Relaxed structures: amorphous SiO2/HfO2 with an oxide layer of 75% W and 25% Cs

Each slab has the added oxide between SiO2 below and HfO2 above. Learned potentials melted, quenched and relaxed it. DFT then relaxed only its middle, for up to 12 steps.

A slab (Cs2Hf24O115Si24W6), relaxed in r2SCAN:
171
Lattice="10.5 0 0 0 10.5 0 0 0 31" pbc="T T F"
O 3.506 0.895 5.395
O 6.03 0.002 5.523
O 0.724 1.404 5.546
O 8.492 1.073 5.624
O 3.828 8.836 5.835
Si 4.524 10.298 6.059
Si 2.151 1.126 6.278
Si 9.848 1.529 6.403
O 1.508 7.546 6.396
Si 7.138 0.727 6.468
O 4.62 3.964 6.508
O 7.426 4.479 6.452
O 1.972 4.996 6.605
O 9.909 5.659 6.686
O 9.697 3.078 6.81
Si 2.565 8.672 6.879
O 6.497 2.115 7.039
O 1.912 10.171 7
Si 6.124 3.7 7.111
Si 0.924 6.165 7.07
O 2.488 2.455 7.174
Si 3.104 3.962 7.175
Si 8.919 4.444 7.158
O 4.598 0.019 7.697
O 9.974 0.565 7.716
O 7.571 10.186 7.652
O 3.237 8.404 8.353
Si 8.942 10.105 8.534
O 3.309 4.565 8.64
O 0.801 6.593 8.639
O 6.092 4.233 8.654
O 8.658 4.427 8.776
O 9.435 8.549 8.769
Si 4.135 9.627 8.981
Si 0 7.642 9.619
O 5.538 9.241 9.634
Si 7.341 4.545 9.701
O 8.703 0.176 10.006
O 3.086 10.383 9.989
Si 3.592 4.403 10.221
O 1.153 8.566 10.267
O 7.329 5.964 10.451
O 7.616 3.456 10.848
O 9.64 6.962 10.833
O 3.661 2.903 10.869
O 4.914 5.115 10.924
Si 1.779 9.914 10.879
O 0.619 0.55 11.034
O 2.601 5.506 10.999
Si 5.668 8.721 11.146
O 4.452 7.65 11.262
Si 9.508 0.147 11.436
Si 8.132 6.971 11.448
O 7.17 8.272 11.396
Si 3.929 6.211 11.688
O 8.739 1.443 12.132
O 5.971 2.063 12.143
Si 7.533 2.503 12.115
O 5.227 9.9 12.142
Si 4.422 2.508 12.292
O 9.548 9.391 12.344
O 2.458 9.546 12.335
O 3.615 1.256 12.927
Si 3.842 10.156 12.93
O 8.113 6.548 13.045
O 4.193 3.693 13.348
O 3.808 6.218 13.294
Cs 0.859 2.399 13.625
O 7.837 3.229 13.578
Si 4.476 5.036 14.216
O 6.087 5.326 14.191
Si 7.127 6.567 14.359
Cs 0.447 7.984 14.388
O 4.076 9.485 14.37
O 6.292 7.983 14.499
O 5.663 2.195 15.226
W 7.285 2.727 15.291
O 3.896 4.997 15.669
O 0.872 0.323 15.83
O 7.915 6.397 15.757
W 5.272 8.986 15.751
O 8.212 1.317 15.868
O 0.501 3.937 15.943
O 7.493 3.914 16.579
O 4.512 7.714 16.624
O 4.16 10.408 16.613
O 6.63 9.703 16.686
O 1.755 6.292 16.912
W 0.755 4.875 17.366
O 9.603 9.443 17.391
O 5.844 5.732 17.504
W 0.661 10.455 17.506
O 9.491 5.396 17.581
Hf 3.8 5.634 17.606
W 7.626 5.771 17.607
Hf 8.129 0.445 17.818
O 2.056 9.32 17.814
O 2.473 4.095 17.89
O 2.15 1.4 18.084
O 5.186 1.778 18.113
W 3.806 0.641 18.195
O 9.963 1.328 18.193
O 7.919 7.314 18.392
O 7.68 2.076 19.04
O 0.416 4.023 19.102
O 3.487 6.844 19.159
O 7.449 4.656 19.277
O 4.368 4.388 19.396
O 0.556 7.215 19.357
O 4.106 9.791 19.399
O 7.871 9.784 19.425
Hf 9.384 8.214 19.707
O 0.455 9.748 19.655
Hf 5.884 3.024 19.813
Hf 2.312 3.261 19.819
Hf 2.163 8.208 19.849
Hf 9.428 2.894 19.99
O 3.69 1.767 20.123
O 0.859 2.083 20.587
O 8.744 6.916 20.944
O 6.003 1.34 20.993
Hf 3.971 5.821 21.138
O 5.778 6.554 21.219
Hf 7.531 0.04 21.262
Hf 4.297 0.166 21.307
Hf 0.405 0.3 21.323
O 9.096 1.337 21.251
Hf 7.465 5.532 21.273
O 9.012 4.013 21.526
O 2.614 4.191 21.496
O 2.647 7.232 21.489
O 2.349 9.868 21.493
O 5.944 3.929 21.587
O 9.344 9.35 21.642
O 5.827 9.427 21.715
O 0.596 0.04 23.334
O 4.091 0.037 23.338
O 7.595 0.039 23.34
O 0.598 5.288 23.33
O 4.083 5.289 23.33
O 7.587 5.288 23.326
O 0.597 2.762 23.533
O 4.094 2.761 23.531
O 7.599 2.763 23.528
O 0.591 8.014 23.526
O 4.09 8.013 23.531
O 7.592 8.012 23.523
Hf 2.345 3.879 23.819
Hf 5.844 3.878 23.812
Hf 9.348 3.877 23.815
Hf 2.34 9.13 23.819
Hf 5.842 9.13 23.822
Hf 9.343 9.13 23.818
Hf 0.597 1.291 24.922
Hf 4.096 1.293 24.922
Hf 7.597 1.295 24.922
Hf 0.591 6.544 24.915
Hf 4.088 6.54 24.916
Hf 7.59 6.543 24.911
O 5.845 0 25.295
O 9.35 -0.001 25.292
O 2.347 2.442 25.349
O 5.848 2.442 25.341
O 9.346 2.443 25.348
O 2.341 5.25 25.292
O 5.838 5.249 25.281
O 9.341 5.252 25.282
O 2.337 7.692 25.345
O 5.842 7.69 25.343
O 9.338 7.692 25.342
O 2.343 10.499 25.294

A slab (Cs2Hf24O115Si24W6), relaxed in r2SCAN:
171
Lattice="10.5 0 0 0 10.5 0 0 0 31" pbc="T T F"
O 4.682 3.587 5.406
O 3.889 1.062 5.49
O 7.399 4.626 5.518
O 5.248 6.187 5.483
O 4.439 8.883 5.58
O 2.062 2.992 5.843
O 0.279 1.008 5.922
Si 5.783 4.693 5.901
Si 3.622 2.554 6.129
O 9.86 3.636 6.094
O 8.658 9.953 6.179
O 9.553 6.292 6.252
Si 5.192 7.603 6.278
Si 4.602 10.347 6.287
Si 0.587 2.57 6.415
Si 8.778 4.847 6.418
O 6.201 0.14 6.455
O 6.732 8.081 6.555
O 0.325 8.695 6.689
Si 10.162 10.208 6.72
Si 7.301 9.563 6.957
Si 10.303 7.266 7.343
O 5.727 4.439 7.494
O 4.367 7.405 7.648
O 3.867 2.398 7.749
O 4.069 10.345 7.832
O 0.714 2.523 8.03
O 8.222 4.952 7.965
O 1.017 6.368 7.959
O 10.142 0.188 8.274
O 9.318 7.638 8.588
O 7.586 9.566 8.56
Si 6.739 4.906 8.651
Si 4.22 1.172 8.774
Si 10.347 1.604 9.041
Si 4.479 6.776 9.122
O 8.943 2.359 9.323
O 3.242 5.714 9.272
O 5.978 6.187 9.271
Si 1.639 5.963 9.404
O 5.692 1.36 9.463
Si 8.5 8.648 9.553
O 6.87 3.921 9.895
O 3.21 0.975 10.023
O 0.956 4.653 10.12
O 4.279 7.887 10.263
O 0.589 1.415 10.432
O 1.338 7.215 10.398
Si 8.15 3.153 10.484
O 7.531 7.87 10.612
O 9.484 9.479 10.56
Si 6.148 1.18 11.035
O 9.075 4.271 11.231
O 6.497 10.135 11.257
O 7.448 2.06 11.449
Si 3.485 0.757 11.622
Si 0.175 4.464 11.55
Si 4.114 8.184 11.844
O 4.857 1.566 11.943
Si 6.953 8.733 11.888
Si 0.707 1.55 12.034
Si 1.314 7.189 12.025
O 3.658 9.706 11.992
Si 9.711 9.457 12.184
O 0.491 3.118 12.394
O 0.569 5.778 12.434
O 2.226 1.261 12.469
O 2.893 7.287 12.485
O 5.627 7.96 12.483
O 0.411 8.419 12.554
O 10.176 0.451 12.654
O 8.28 8.962 12.832
Cs 7.049 5.086 13.887
O 5.954 10.291 14.269
O 7.249 2.363 14.726
O 4.625 2.221 15.105
W 6.3 1.056 15.399
O 4.414 5.068 15.494
O 8.001 0.256 16.213
W 4.154 3.538 16.274
O 8.124 4.971 16.616
O 0.92 8.117 16.752
O 10.232 2.244 17.033
O 2.491 3.401 16.982
O 0.655 5.279 17.022
Cs 4.819 8.383 16.962
O 5.533 0.795 17.07
W 8.862 1.181 17.547
O 5.295 3.418 17.595
O 2.63 0.772 17.774
W 1.065 6.833 17.866
O 7.652 2.32 18.109
O 2.833 6.601 18.11
Hf 0.863 3.535 18.207
W 8.209 5.395 18.272
O 6.963 6.712 18.49
O 9.651 6.621 18.632
O 9.483 0.286 18.9
Hf 5.732 1.67 18.963
O 9.543 4.185 19.147
O 6.913 0.138 19.281
O 7.082 4.368 19.401
W 2.673 0.827 19.476
O 3.889 2.373 19.667
O 1.467 4.893 19.65
O 1.144 2.146 19.771
O 4.304 10.416 19.841
O 1.136 7.368 19.856
O 4.633 7.53 19.925
O 1.558 9.969 19.885
O 4.523 4.888 20.006
Hf 6.082 6.099 20.291
Hf 3.013 6.237 20.298
Hf 10.33 5.789 20.546
O 8.613 8.872 20.589
Hf 8.041 0.231 20.836
O 6.317 2.362 20.873
O 8.261 5.907 20.864
O 9.034 2.018 21.175
Hf 7.927 3.682 21.251
Hf 4.297 3.418 21.488
Hf 1.198 8.833 21.534
Hf 4.625 8.966 21.467
O 2.888 7.65 21.714
O 6.23 7.444 21.821
Hf 0.672 2.227 21.869
O 2.628 2.24 21.858
O 10.066 4.248 21.89
O 6.257 4.705 22.002
O 3.027 4.947 21.99
O 10.248 7.235 21.993
Hf 8.217 7.671 21.972
O 6.422 10.115 22.007
O 10.317 10.496 22.024
O 2.918 10.037 22.087
O 1.163 3.598 23.655
O 4.662 3.597 23.655
O 8.157 3.599 23.658
O 1.172 8.848 23.651
O 4.674 8.847 23.656
O 8.168 8.85 23.652
O 1.165 0.877 23.845
O 8.165 0.88 23.849
O 1.166 6.126 23.849
O 4.666 0.876 23.852
O 4.668 6.127 23.851
O 8.167 6.127 23.85
Hf 2.916 5.013 24.136
Hf 6.415 5.012 24.139
Hf 9.915 5.013 24.138
Hf 2.916 10.263 24.135
Hf 6.416 10.263 24.138
Hf 9.915 10.264 24.131
Hf 1.163 2.349 25.238
Hf 8.162 2.349 25.242
Hf 4.662 2.351 25.24
Hf 1.169 7.601 25.237
Hf 4.671 7.6 25.242
Hf 8.169 7.6 25.239
O 2.911 3.648 25.613
O 6.406 3.645 25.616
O 9.908 3.645 25.612
O 2.921 8.899 25.612
O 6.422 8.896 25.614
O 9.918 8.896 25.604
O 2.91 1.205 25.661
O 6.414 1.202 25.666
O 9.915 1.202 25.662
O 2.918 6.457 25.661
O 6.42 6.453 25.666
O 9.92 6.454 25.665

A slab (Cs2Hf24O115Si24W6), relaxed in r2SCAN:
171
Lattice="10.5 0 0 0 10.5 0 0 0 31" pbc="T T F"
O 6.951 3.549 5.402
O 6.337 0.711 5.472
O 8.089 6.135 5.728
O 4.456 2.57 5.773
O 9.718 8.455 5.785
Si 6.037 2.273 5.913
O 1.895 8.942 5.936
O 7.079 8.586 5.954
O 0.237 0.528 6.079
Si 8.378 7.651 6.32
O 2.039 2.406 6.409
Si 7.242 4.876 6.374
Si 0.393 9.435 6.378
O 4.548 9.423 6.443
Si 6.135 9.835 6.393
O 3.613 6.975 6.464
O 5.799 5.492 6.768
Si 3.227 8.515 6.791
O 9.952 2.892 6.9
Si 0.662 1.818 6.985
Si 3.451 2.865 7.028
O 3.433 4.455 7.31
Si 4.321 5.8 7.334
O 6.229 2.314 7.511
O 8.01 4.345 7.719
O 8.595 7.397 7.907
O 6.647 10.227 7.891
O 0.296 9.447 7.991
Si 8.977 3.139 8.183
O 3.767 2.085 8.446
O 2.76 8.645 8.365
Si 6.831 1.205 8.512
O 0.946 1.65 8.596
O 8.358 1.677 8.614
O 4.397 6.359 8.831
Si 1.286 8.733 9.053
O 0.512 7.299 9.229
Si 9.361 7.389 9.318
O 9.803 3.478 9.533
O 6.025 1.482 9.852
Si 4.403 1.579 9.875
Si 0.524 2.463 9.918
O 8.939 6.055 10.103
O 8.801 8.721 10.115
O 4.012 0.044 10.245
O 1.724 3.442 10.319
Si 4.176 6.447 10.438
O 1.318 9.538 10.433
O 2.742 5.789 10.836
O 4.045 7.987 10.882
O 0.178 1.386 11.056
O 4.114 2.58 11.093
O 6.298 9.236 11.097
O 5.474 5.779 11.191
Si 4.678 9.423 11.242
Si 1.822 4.599 11.443
Si 9.217 5.476 11.58
Si 0.707 10.454 11.625
O 7.939 0.712 11.658
W 8.106 9.531 11.678
O 0.25 4.952 11.805
O 7.862 4.586 11.928
O 9.947 9.669 12.278
Si 6.347 5.092 12.386
Si 4.016 3.074 12.64
O 9.111 6.766 12.578
O 1.855 0.29 12.677
O 2.672 4.002 12.691
O 4.313 9.842 12.764
O 5.412 3.894 12.969
O 7.638 8.758 13.34
Si 3.214 0.258 13.564
O 3.832 1.79 13.609
O 6.715 6.224 13.554
Si 8.024 7.206 13.691
O 2.855 10.179 14.998
O 8.767 7.193 15.12
O 0.22 5.101 15.294
O 1.512 7.613 15.345
O 3.564 4.387 15.383
Cs 9.044 2.066 15.69
O 1.385 2.544 15.774
W 0.017 6.729 15.787
W 2.828 3.229 16.441
O 4.022 1.867 16.694
Hf 2.311 9.22 16.69
O 10.498 9.188 16.686
Cs 5.274 6.518 16.825
O 4.437 9.665 17.071
O 6.508 1.152 17.28
O 10.38 6.74 17.538
W 4.963 0.674 17.88
O 8 3.904 17.89
O 2.617 7.645 17.875
O 8.07 7.775 17.967
O 2.593 4.032 18.061
W 9.479 8.867 18.132
O 8.797 0.021 18.151
O 2.079 10.423 18.23
O 4.017 1.644 19.314
O 5.785 10.374 19.427
O 0.253 8.656 19.517
O 9.05 2.231 19.571
W 7.933 3.875 19.6
O 5.653 7.923 19.589
O 8.793 5.592 19.698
Hf 2.115 7.321 19.725
O 6.393 5.198 19.79
O 0.953 5.566 19.803
Hf 7.739 0.605 19.909
O 6.613 2.43 19.864
O 1.36 2.186 19.985
Hf 7.408 7.176 20.025
Hf 2.438 0.408 20.135
Hf 2.275 4.05 20.073
O 8.284 9.061 20.103
O 3.446 5.93 20.322
O 3.17 8.883 20.466
Hf 5.088 9.173 21.112
O 3.861 3.631 21.229
Hf 5.144 2.044 21.283
Hf 10.301 2.131 21.292
O 9.045 3.828 21.347
Hf 10.141 5.627 21.348
O 9.093 0.467 21.421
Hf 5.103 5.363 21.357
Hf 9.94 9.01 21.449
O 3.908 0.46 21.548
O 8.889 7.24 21.621
O 1.038 0.192 21.67
O 6.459 0.314 21.735
O 0.978 7.399 21.719
O 1.056 3.916 21.807
O 6.143 7.244 21.818
O 6.267 3.789 21.914
O 5.139 2.065 23.445
O 10.39 2.065 23.438
O 5.14 5.565 23.446
O 10.39 5.566 23.44
O 5.141 9.064 23.445
O 10.391 9.064 23.44
O 2.418 2.06 23.64
O 7.666 2.06 23.641
O 2.418 5.56 23.639
O 7.666 5.561 23.64
O 2.419 9.06 23.637
O 7.668 9.059 23.641
Hf 1.306 0.31 23.924
Hf 6.555 0.309 23.93
Hf 1.305 3.81 23.923
Hf 6.554 3.81 23.929
Hf 1.305 7.31 23.923
Hf 6.554 7.31 23.929
Hf 3.891 2.059 25.03
Hf 9.143 2.059 25.024
Hf 3.89 5.559 25.029
Hf 9.142 5.56 25.025
Hf 3.89 9.058 25.028
Hf 9.143 9.058 25.027
O 5.186 0.312 25.401
O 10.437 0.314 25.397
O 5.186 3.812 25.403
O 10.437 3.811 25.395
O 5.186 7.313 25.403
O 10.438 7.313 25.397
O 2.746 0.309 25.452
O 7.998 0.309 25.452
O 2.745 3.811 25.451
O 7.997 3.81 25.451
O 2.745 7.31 25.45
O 7.997 7.309 25.454

A slab (Cs2Hf24O115Si24W6), relaxed in r2SCAN:
171
Lattice="10.5 0 0 0 10.5 0 0 0 31" pbc="T T F"
O 7.549 8.555 5.377
O 10.416 8.448 5.514
O 9.002 6.321 5.558
O 5.518 10.246 5.721
O 6.22 2.295 5.909
Si 8.935 7.883 5.918
O 3.552 1.296 6.019
O 8.865 1.651 6.102
O 2.268 9.375 6.13
O 0.997 1.225 6.247
O 2.024 6.709 6.171
O 0.493 4.634 6.317
Si 5.123 1.172 6.399
O 8.237 4.099 6.368
Si 1.264 8.144 6.418
Si 6.49 9.203 6.456
Si 7.66 2.62 6.621
Si 9.44 5.14 6.587
Si 2.34 0.419 6.653
Si 1.809 5.321 7.037
Si 10.136 1.412 7.072
O 3.163 4.462 7.339
O 5.609 8.139 7.311
O 8.773 8.165 7.527
O 7.305 10.165 7.504
O 9.89 0.076 7.95
O 5.156 1.197 8.037
O 0.75 8.021 7.967
O 10.246 2.674 8.101
O 9.471 5.821 8.064
O 7.465 2.416 8.225
Si 8.641 9.618 8.229
O 2.434 0.303 8.263
O 1.423 5.681 8.59
O 5.323 3.706 8.737
Si 4.047 4.688 8.732
O 4.529 6.225 8.743
Si 0.167 6.698 8.763
Si 5.025 7.752 8.787
Si 6.013 2.256 8.934
O 3.753 8.69 9.204
Si 3.019 10.081 9.603
Si 10.189 2.57 9.74
O 8.342 9.461 9.786
O 6.203 7.857 9.894
O 3.353 4.45 10.145
O 0.992 3.357 10.191
O 10.254 7.145 10.243
O 4.11 0.403 10.45
O 10.193 1.077 10.363
O 8.905 3.375 10.369
O 6.203 1.803 10.472
O 1.754 9.923 10.581
Si 7.257 8.736 10.744
Si 2.17 3.964 11.08
Si 0.52 0.092 11.384
Si 5.408 0.671 11.362
O 6.406 9.874 11.524
Si 9.815 7.729 11.714
O 8.145 7.802 11.738
O 1.606 5.213 11.939
O 10.188 9.309 11.916
O 2.731 2.796 12.034
W 8.213 3.672 12.084
O 6.731 4.543 12.056
O 0.851 1.046 12.644
O 5.026 1.15 12.843
O 7.979 2.189 12.928
O 10.439 6.817 12.863
O 9.443 4.661 13
Cs 4.295 6.727 13.118
Si 0.547 5.201 13.211
Si 1.773 2.253 13.251
O 3.659 9.457 13.469
O 0.947 3.543 13.744
Si 3.97 0.404 13.899
O 2.781 1.514 14.288
Cs 7.672 10.202 14.435
O 1.356 5.823 14.595
O 4.752 0.526 15.382
O 4.384 3.356 16.04
O 3.907 6.209 16.188
O 0.076 0.613 16.32
O 6.336 7.58 16.334
O 9.766 6.135 16.42
W 1.056 6.205 16.354
W 4.25 1.775 16.663
O 9.162 8.842 16.82
O 1.564 7.789 16.955
W 4.946 6.904 17.366
Hf 8.162 7.12 17.354
O 2.668 1.508 17.516
O 1.686 5.019 17.478
W 9.746 10.425 17.64
O 8.194 0.85 17.829
O 5.572 1.564 17.823
O 4.046 8.414 17.851
O 6.584 5.807 17.974
O 7.405 8.65 18.525
O 4.085 6.15 19.032
Hf 2.197 8.477 18.977
O 0.151 9.131 18.966
O 0.062 0.956 19.094
O 8.932 6.394 19.078
O 3.347 3.345 19.336
Hf 6.947 1.64 19.412
Hf 2.003 1.785 19.473
O 0.803 3.496 19.522
O 5.996 3.468 19.48
O 1.258 6.801 19.592
Hf 2.201 4.991 19.661
O 2.586 10.325 19.659
O 5.771 10.261 19.682
O 8.405 3.056 19.845
Hf 7.302 5.039 19.845
O 6.523 7.049 20.207
W 7.109 8.935 20.232
O 8.161 0.135 20.43
O 3.468 8.33 20.685
Hf 10.159 10.223 20.848
Hf 10.074 6.806 20.85
Hf 4.623 3.318 20.981
Hf 9.969 3.465 21.013
Hf 4.658 6.727 21.016
Hf 4.239 10.31 21.033
O 3.337 1.639 21.14
O 8.681 8.409 21.077
O 8.787 5.18 21.25
O 3.434 5.098 21.276
O 0.502 1.569 21.442
O 5.93 1.654 21.377
O 0.768 5.11 21.427
O 5.974 4.998 21.474
O 0.691 8.593 21.484
O 5.765 8.76 21.591
O 4.734 3.345 23.128
O 9.986 3.348 23.119
O 4.735 6.842 23.128
O 9.986 6.84 23.118
O 4.739 10.341 23.126
O 9.989 10.34 23.118
O 2.014 3.336 23.32
O 7.261 3.341 23.323
O 2.014 6.836 23.322
O 7.263 6.839 23.324
O 2.016 10.337 23.317
O 7.264 10.339 23.319
Hf 0.904 1.586 23.602
Hf 6.151 1.589 23.612
Hf 0.9 5.087 23.605
Hf 6.149 5.09 23.613
Hf 0.903 8.585 23.603
Hf 6.152 8.59 23.612
Hf 3.484 3.335 24.712
Hf 8.739 3.34 24.706
Hf 3.486 6.835 24.712
Hf 8.74 6.838 24.707
Hf 3.486 10.336 24.71
Hf 8.74 10.338 24.704
O 2.339 1.584 25.134
O 4.782 1.589 25.084
O 7.594 1.589 25.133
O 10.034 1.592 25.072
O 2.338 5.084 25.135
O 4.779 5.09 25.087
O 7.592 5.089 25.137
O 10.032 5.092 25.079
O 2.339 8.588 25.134
O 4.781 8.588 25.083
O 7.593 8.591 25.134
O 10.034 8.588 25.075

A slab (Cs2Hf24O115Si24W6), relaxed in r2SCAN:
171
Lattice="10.5 0 0 0 10.5 0 0 0 31" pbc="T T F"
O 5.884 4.93 5.378
O 6.747 2.186 5.464
O 7.482 9.965 5.53
O 4.007 6.961 5.662
O 6.456 7.503 5.676
O 4.28 2.982 5.827
O 2.395 1.121 5.946
O 2.08 8.963 5.87
Si 5.82 3.424 6.034
O 1.711 3.65 6.03
O 1.597 6.34 6
Si 5.43 6.338 6.105
Si 7.099 0.85 6.33
Si 7.484 8.54 6.342
O 9.919 5.189 6.449
Si 2.645 7.499 6.352
O 8.898 7.745 6.388
Si 2.865 2.581 6.467
Si 1.023 4.974 6.641
Si 1.762 10.338 6.701
O 0.201 0.15 7.03
O 5.765 0.5 7.23
Si 9.241 6.435 7.279
O 8.332 1.097 7.35
O 6.34 3.605 7.574
O 5.428 6.012 7.721
O 7.07 8.876 7.89
O 7.943 5.783 7.97
O 2.886 7.628 7.956
O 3.097 2.569 8.066
O 2.472 10.2 8.144
Si 9.657 0.679 8.161
O 1.308 4.886 8.243
Si 6.574 5.019 8.357
O 10.321 6.966 8.4
Si 6.027 9.979 8.48
Si 3.154 8.936 8.878
O 10.076 2.051 8.955
O 4.735 9.194 9.008
O 9.447 9.978 9.23
Si 0.534 5.826 9.3
O 6.709 0.334 9.646
Si 3.177 2.579 9.679
O 6.598 4.784 9.93
O 9.9 5.022 10.102
O 3.848 1.224 10.328
O 1.701 2.774 10.286
Si 0.273 2.106 10.447
O 3.942 3.839 10.383
O 1.493 6.515 10.364
O 2.511 8.817 10.363
Si 9.768 9.996 10.821
O 0.412 0.611 11.042
Si 7.039 0.864 11.118
O 7.172 2.482 11.122
Si 1.454 7.913 11.179
O 10.459 8.593 11.276
Si 6.885 4.076 11.354
O 9.937 2.92 11.545
O 8.385 0.006 11.579
Si 9.723 4.512 11.629
Si 4.201 0.977 11.928
Si 4.071 3.939 12.026
O 5.781 0.523 12.076
O 8.184 4.747 12.059
O 5.606 4.401 12.292
O 3.938 2.433 12.618
O 0.295 5.252 12.567
O 2.998 4.959 12.684
O 1.899 7.406 12.67
O 3.361 10.335 12.659
Si 1.705 5.816 13.136
O 1.139 2.506 13.918
O 0.988 10.174 14.408
Hf 2.969 9.758 14.5
Cs 7.682 9.583 14.604
O 1.486 5.873 14.749
O 9.19 6.837 14.824
O 9.454 1.343 15.139
W 0.693 1.387 15.135
O 4.769 10.325 15.223
O 3.341 7.927 15.348
O 4.438 5.298 15.835
W 0.048 6.47 15.821
O 2.638 0.733 15.906
W 4.257 6.853 16.512
O 5.037 2.325 16.726
O 0.794 2.434 16.788
O 5.924 7.483 16.826
O 0.429 7.988 16.771
W 4.423 0.741 16.868
O 10.092 5.203 16.882
Cs 7.484 3.864 17.623
O 5.821 10.256 17.566
O 0.796 0.085 18.065
O 3.424 6.733 18.089
O 8.41 10.053 18.256
O 3.443 0.66 18.444
O 8.491 7.515 18.378
Hf 6.721 8.642 18.375
Hf 10.1 8.815 18.446
W 0.824 1.804 18.515
O 2.226 3.378 18.621
O 9.679 2.021 19.108
O 5.126 8.324 19.613
O 0.16 7.53 19.814
O 6.901 1.729 19.872
O 6.919 5.823 19.896
Hf 8.356 0.408 20.099
O 1.977 5.461 20.07
O 2.419 8.889 20.08
O 1.657 1.785 20.227
Hf 3.35 7.106 20.198
W 2.802 3.696 20.317
O 7.491 8.957 20.302
O 4.303 4.839 20.416
Hf 8.636 6.787 20.416
O 10.123 9.976 20.403
Hf 3.102 0.28 20.485
O 9.54 5.057 20.635
O 4.068 2.354 20.804
Hf 5.962 5.43 21.541
O 4.808 10.468 21.467
Hf 5.962 1.813 21.576
Hf 0.605 5.609 21.639
Hf 0.764 8.776 21.577
Hf 5.93 8.752 21.58
O 4.67 7.116 21.738
O 1.883 3.8 21.919
O 7.349 0.271 22.022
O 6.762 3.626 22.024
O 2.042 7.143 21.989
O 7.231 7.066 22.076
O 9.899 7.245 22.081
O 1.978 10.406 22.089
O 0.767 1.884 23.719
O 6.018 1.882 23.721
O 0.763 5.372 23.729
O 6.014 5.371 23.723
O 0.765 8.87 23.718
O 6.016 8.872 23.716
O 3.292 1.875 23.91
O 8.542 1.878 23.917
O 3.288 5.371 23.923
O 8.539 5.375 23.926
O 3.288 8.868 23.907
O 8.539 8.876 23.914
Hf 2.176 0.122 24.196
Hf 7.426 0.126 24.204
Hf 2.172 3.622 24.209
Hf 7.423 3.626 24.211
Hf 2.171 7.119 24.208
Hf 7.424 7.124 24.205
Hf 4.758 1.871 25.3
Hf 10.011 1.875 25.303
Hf 4.759 5.369 25.306
Hf 10.007 5.374 25.312
Hf 4.756 8.869 25.295
Hf 10.008 8.875 25.301
O 0.799 0.126 25.663
O 3.609 0.119 25.721
O 6.047 0.123 25.668
O 8.86 0.125 25.732
O 0.799 3.621 25.683
O 3.608 3.617 25.735
O 6.048 3.623 25.68
O 8.86 3.624 25.739
O 0.798 7.126 25.68
O 3.609 7.124 25.732
O 6.047 7.123 25.672
O 8.858 7.13 25.734
